Relaxed structures: Pn-3m Cu2O(110) on Fm-3m Cs2ZrCl6(110)

3 cells of Cu2O(110) on 1 of Cs2ZrCl6(110), with [1-11] along [1-10]; the film is strained by −0.7% and −0.7% in the plane and +1.2% along its normal. The learned potential PET-MAD placed the film on the substrate, for up to three pairs of terminations. DFT then relaxed up to 6 Å on each side of the interface, with the rest of the substrate held and the rest of the film rigid, and the same atoms of each slab alone.

The interface (30 Cl, 10 Cs, 96 Cu, 48 O and 5 Zr atoms), relaxed in r2SCAN+rVV10:
189
Lattice="7.2954 0 0 0 10.3173 0 0 0 56" pbc="T T F"
Cl 5.493 0.005 6.95
Cl 1.792 10.313 6.946
Zr 7.294 0.001 8.595
Cl -0.001 2.478 8.674
Cl 7.291 7.84 8.673
Cs 3.649 2.443 8.779
Cs 3.65 7.871 8.766
Cl 1.71 10.316 10.427
Cl 5.577 10.315 10.427
Cl 1.916 5.163 10.567
Cl 5.38 5.152 10.569
Cs 0.002 2.556 12.317
Zr 3.648 5.16 12.345
Cs 0.004 7.764 12.317
Cl 3.641 2.687 12.358
Cl 3.649 7.633 12.355
Cl 1.898 5.159 14.088
Cl 5.397 5.159 14.088
Cl 1.75 0 14.236
Cl 5.546 0 14.236
Zr 0 0 15.986
Cl 0 2.475 15.986
Cs 3.648 2.579 15.986
Cs 3.648 7.738 15.986
Cl 0 7.843 15.986
Cl 1.75 0 17.736
Cl 5.546 0 17.736
Cl 1.898 5.159 17.884
Cl 5.397 5.159 17.884
Cs 0.037 2.623 19.573
Cl 3.651 2.654 19.566
Zr 3.65 5.09 19.642
Cs 7.291 7.741 19.591
Cl 3.651 7.586 19.662
Cl 5.721 0.207 21.35
Cl 1.896 5.087 21.41
Cl 5.374 5.078 21.429
Cl 1.823 0.12 21.526
Cl 7.166 7.835 23.125
Cs 3.536 7.679 23.151
Zr 0.058 10.283 23.195
Cl 0.142 2.506 23.709
Cs 3.735 3.177 24.433
Cl 5.177 10.315 24.537
Cl 1.714 10.027 24.941
Cu 0.037 1.975 25.848
Cu 5.009 9.105 26.301
O 5.18 4.173 26.847
Cu 1.007 6.214 26.843
Cu 6.998 4.167 27.046
O 1.557 4.444 26.962
Cu 4.829 5.919 27.219
O 6.568 1.024 27.289
O 2.924 1.104 27.277
O 4.386 7.7 27.337
O 0.723 7.992 27.26
Cu 2.111 2.724 27.372
Cu 4.725 1.068 27.502
Cu 2.572 8.006 27.47
Cu 7.233 9.636 27.464
Cu 4.684 3.579 28.515
Cu 2.356 5.091 28.594
Cu 2.394 0.201 28.751
Cu 7.189 1.919 28.769
Cu 7.276 7.278 28.827
Cu 4.894 8.67 28.843
O 2.92 6.066 30.1
Cu 4.811 1.133 30.235
O 0.536 2.827 30.233
Cu 2.376 2.836 30.2
O 4.214 2.873 30.169
Cu 7.212 4.551 30.239
Cu 4.752 6.175 30.195
O 6.587 6.272 30.213
Cu 2.408 7.84 30.199
O 1.827 9.595 30.244
O 5.435 9.719 30.263
Cu 7.28 9.659 30.26
Cu 2.375 0.213 31.715
Cu 7.239 1.932 31.714
Cu 4.807 3.652 31.715
Cu 2.375 5.371 31.714
Cu 7.239 7.091 31.715
Cu 4.807 8.81 31.714
O 2.972 1.059 33.231
Cu 4.806 1.076 33.23
O 6.64 1.089 33.231
Cu 2.373 2.793 33.232
O 1.776 4.529 33.231
O 5.404 4.498 33.231
Cu 7.237 4.515 33.23
Cu 4.805 6.232 33.232
O 0.54 7.937 33.231
Cu 2.374 7.954 33.23
O 4.208 7.968 33.231
Cu 7.237 9.671 33.232
Cu 2.375 0.213 34.747
Cu 7.239 1.932 34.748
Cu 4.807 3.652 34.747
Cu 2.375 5.372 34.748
Cu 7.239 7.091 34.747
Cu 4.807 8.811 34.748
Cu 4.805 1.073 36.265
O 0.54 2.779 36.264
Cu 2.374 2.795 36.263
O 4.208 2.809 36.264
Cu 7.237 4.513 36.265
O 2.972 6.218 36.264
Cu 4.806 6.234 36.263
O 6.64 6.248 36.264
Cu 2.373 7.952 36.265
O 1.776 9.687 36.264
O 5.404 9.657 36.264
Cu 7.237 9.673 36.263
Cu 2.375 0.213 37.782
Cu 7.239 1.932 37.78
Cu 4.807 3.652 37.782
Cu 2.375 5.371 37.78
Cu 7.239 7.091 37.782
Cu 4.807 8.81 37.78
O 2.972 1.059 39.298
Cu 4.806 1.076 39.297
O 6.64 1.089 39.297
Cu 2.373 2.793 39.299
O 1.776 4.529 39.297
O 5.404 4.498 39.298
Cu 7.237 4.515 39.297
Cu 4.805 6.232 39.299
O 0.54 7.937 39.298
Cu 2.374 7.954 39.297
O 4.208 7.968 39.297
Cu 7.237 9.671 39.299
Cu 2.375 0.213 40.814
Cu 7.239 1.932 40.815
Cu 4.807 3.652 40.814
Cu 2.375 5.372 40.815
Cu 7.239 7.091 40.814
Cu 4.807 8.811 40.815
Cu 4.805 1.073 42.332
O 0.54 2.779 42.331
Cu 2.374 2.795 42.33
O 4.208 2.809 42.331
Cu 7.237 4.513 42.332
O 2.972 6.218 42.331
Cu 4.806 6.234 42.33
O 6.64 6.248 42.331
Cu 2.373 7.952 42.332
O 1.776 9.687 42.331
O 5.404 9.657 42.331
Cu 7.237 9.673 42.33
Cu 2.375 0.213 43.848
Cu 7.239 1.932 43.847
Cu 4.807 3.652 43.848
Cu 2.375 5.371 43.847
Cu 7.239 7.091 43.848
Cu 4.807 8.81 43.847
O 2.983 1.087 45.325
Cu 4.822 1.125 45.349
O 5.415 4.526 45.325
Cu 7.254 4.564 45.349
O 0.551 7.965 45.325
Cu 2.39 8.003 45.349
O 6.661 1.129 45.382
Cu 2.412 2.835 45.351
O 1.797 4.568 45.382
Cu 4.843 6.274 45.351
O 4.229 8.008 45.382
Cu 7.275 9.713 45.351
Cu 2.293 0.11 46.733
Cu 4.725 3.549 46.733
Cu 7.156 6.988 46.733
Cu 7.276 2.008 46.894
Cu 2.413 5.447 46.894
Cu 4.845 8.886 46.894
Cu 4.983 1.186 48.226
Cu 2.389 3.021 48.223
Cu 0.119 4.625 48.226
Cu 4.821 6.46 48.223
Cu 2.551 8.065 48.226
Cu 7.253 9.899 48.223
O 0.597 2.894 48.357
O 4.221 2.859 48.407
O 3.029 6.333 48.357
O 6.652 6.298 48.407
O 1.789 9.737 48.407
O 5.461 9.772 48.357
Cu 2.806 0.857 49.063
Cu 5.238 4.296 49.063
Cu 0.374 7.736 49.063

The strained slab of Pn-3m Cu2O(110) alone (96 Cu and 48 O atoms), relaxed in r2SCAN+rVV10:
144
Lattice="7.2954 0 0 0 10.3173 0 0 0 35.84" pbc="T T F"
Cu 1.325 1.071 6.757
Cu 0.912 6.157 6.867
Cu 3.904 9.721 6.867
O 6.793 1.102 7.011
O 3.182 1.175 7.001
O 5.087 4.377 7.145
O 1.439 4.416 7.225
O 0.475 7.934 7.211
Cu 5.016 1.511 7.281
O 4.175 7.912 7.262
Cu 7.011 9.6 7.293
Cu 6.883 4.226 7.393
Cu 4.683 6.137 7.378
Cu 2.612 2.989 7.466
Cu 2.324 7.995 7.492
Cu 7.188 1.883 8.682
Cu 2.616 0.398 8.758
Cu 4.687 3.652 8.756
Cu 2.221 5.206 8.761
Cu 7.147 7.235 8.833
Cu 4.87 8.613 8.854
O 0.494 2.741 10.214
Cu 2.34 2.767 10.212
Cu 7.18 4.483 10.248
O 2.902 6.18 10.205
Cu 4.747 6.206 10.248
Cu 2.378 7.955 10.226
Cu 0.03 9.681 10.221
O 1.875 9.739 10.18
Cu 4.843 1.046 10.25
O 4.184 2.76 10.296
O 6.591 6.229 10.287
O 5.482 9.64 10.274
Cu 2.38 0.207 11.758
Cu 7.244 1.927 11.757
Cu 4.812 3.646 11.758
Cu 2.38 5.366 11.757
Cu 7.244 7.085 11.758
Cu 4.812 8.805 11.757
O 2.977 1.053 13.274
Cu 4.811 1.07 13.274
O 6.645 1.084 13.274
Cu 2.378 2.787 13.275
O 1.782 4.523 13.274
O 5.409 4.492 13.274
Cu 7.243 4.509 13.274
Cu 4.81 6.227 13.275
O 0.545 7.932 13.274
Cu 2.379 7.948 13.274
O 4.213 7.962 13.274
Cu 7.242 9.666 13.275
Cu 2.38 0.207 14.79
Cu 7.244 1.927 14.792
Cu 4.812 3.646 14.79
Cu 2.38 5.366 14.792
Cu 7.244 7.085 14.79
Cu 4.812 8.805 14.792
Cu 4.81 1.068 16.309
O 0.545 2.773 16.308
Cu 2.379 2.79 16.307
O 4.213 2.804 16.308
Cu 7.242 4.507 16.309
O 2.977 6.212 16.308
Cu 4.811 6.229 16.307
O 6.645 6.243 16.308
Cu 2.378 7.946 16.309
O 1.782 9.682 16.308
O 5.409 9.651 16.308
Cu 7.243 9.668 16.307
Cu 2.38 0.207 17.825
Cu 7.244 1.927 17.824
Cu 4.812 3.646 17.825
Cu 2.38 5.366 17.824
Cu 7.244 7.085 17.825
Cu 4.812 8.805 17.824
O 2.977 1.053 19.341
Cu 4.811 1.07 19.34
O 6.645 1.084 19.341
Cu 2.378 2.787 19.342
O 1.782 4.523 19.341
O 5.409 4.492 19.341
Cu 7.243 4.509 19.34
Cu 4.81 6.227 19.342
O 0.545 7.932 19.341
Cu 2.379 7.948 19.34
O 4.213 7.962 19.341
Cu 7.242 9.666 19.342
Cu 2.38 0.207 20.857
Cu 7.244 1.927 20.858
Cu 4.812 3.646 20.857
Cu 2.38 5.366 20.858
Cu 7.244 7.085 20.857
Cu 4.812 8.805 20.858
Cu 4.81 1.068 22.375
O 0.545 2.773 22.374
Cu 2.379 2.79 22.374
O 4.213 2.804 22.374
Cu 7.242 4.507 22.375
O 2.977 6.212 22.374
Cu 4.811 6.229 22.374
O 6.645 6.243 22.374
Cu 2.378 7.946 22.375
O 1.782 9.682 22.374
O 5.409 9.651 22.374
Cu 7.243 9.668 22.374
Cu 2.38 0.207 23.892
Cu 7.244 1.927 23.89
Cu 4.812 3.646 23.892
Cu 2.38 5.366 23.89
Cu 7.244 7.085 23.892
Cu 4.812 8.805 23.89
O 2.989 1.081 25.368
Cu 4.827 1.119 25.392
O 6.666 1.124 25.425
Cu 2.417 2.829 25.394
O 5.42 4.52 25.368
O 1.803 4.563 25.425
Cu 7.259 4.558 25.392
Cu 4.849 6.268 25.394
O 0.557 7.959 25.368
Cu 2.395 7.998 25.392
O 4.235 8.002 25.425
Cu 7.28 9.707 25.394
Cu 2.298 0.104 26.776
Cu 4.73 3.544 26.776
Cu 7.162 6.983 26.776
Cu 7.282 2.003 26.938
Cu 2.418 5.442 26.938
Cu 4.85 8.881 26.938
Cu 4.988 1.181 28.27
Cu 2.395 3.015 28.266
Cu 0.125 4.62 28.27
Cu 4.827 6.454 28.266
Cu 2.557 8.059 28.27
Cu 7.258 9.893 28.266
O 0.603 2.888 28.4
O 3.034 6.327 28.4
O 5.466 9.766 28.4
O 4.226 2.853 28.451
O 6.658 6.293 28.451
O 1.794 9.732 28.451
Cu 2.812 0.852 29.107
Cu 5.244 4.291 29.107
Cu 0.38 7.73 29.107
